Relaxed crystal structures

LiMgPdIn (F-43m), relaxed in r2SCAN:
{"group": "F-43m", "cell": {"a": 6.469}, "sites": [["In", "4a", 0, 0, 0], ["Mg", "4b", 0.5, 0.5, 0.5], ["Pd", "4c", 0.25, 0.25, 0.25], ["Li", "4d", 0.75, 0.75, 0.75]]}

LiMgPtIn (F-43m), relaxed in r2SCAN:
{"group": "F-43m", "cell": {"a": 6.448}, "sites": [["In", "4a", 0, 0, 0], ["Mg", "4b", 0.5, 0.5, 0.5], ["Pt", "4c", 0.25, 0.25, 0.25], ["Li", "4d", 0.75, 0.75, 0.75]]}

InSb (I-4m2), relaxed in r2SCAN:
{"group": "I-4m2", "cell": {"a": 5.86, "c": 3.212}, "sites": [["In", "2a", 0, 0, 0], ["Sb", "2c", 0, 0.5, 0.25]]}

LiPdCdIn (F-43m), relaxed in r2SCAN:
{"group": "F-43m", "cell": {"a": 6.509}, "sites": [["In", "4a", 0, 0, 0], ["Cd", "4b", 0.5, 0.5, 0.5], ["Pd", "4c", 0.25, 0.25, 0.25], ["Li", "4d", 0.75, 0.75, 0.75]]}

LiPdZnIn (F-43m), relaxed in r2SCAN:
{"group": "F-43m", "cell": {"a": 6.303}, "sites": [["In", "4a", 0, 0, 0], ["Zn", "4b", 0.5, 0.5, 0.5], ["Pd", "4c", 0.25, 0.25, 0.25], ["Li", "4d", 0.75, 0.75, 0.75]]}

InBi (P4/nmm), relaxed in PBEsol:
{"group": "P4/nmm", "origin": 1, "cell": {"a": 4.878, "c": 4.916}, "sites": [["In", "2a", 0, 0, 0], ["Bi", "2c", 0, 0.5, 0.3951]]}
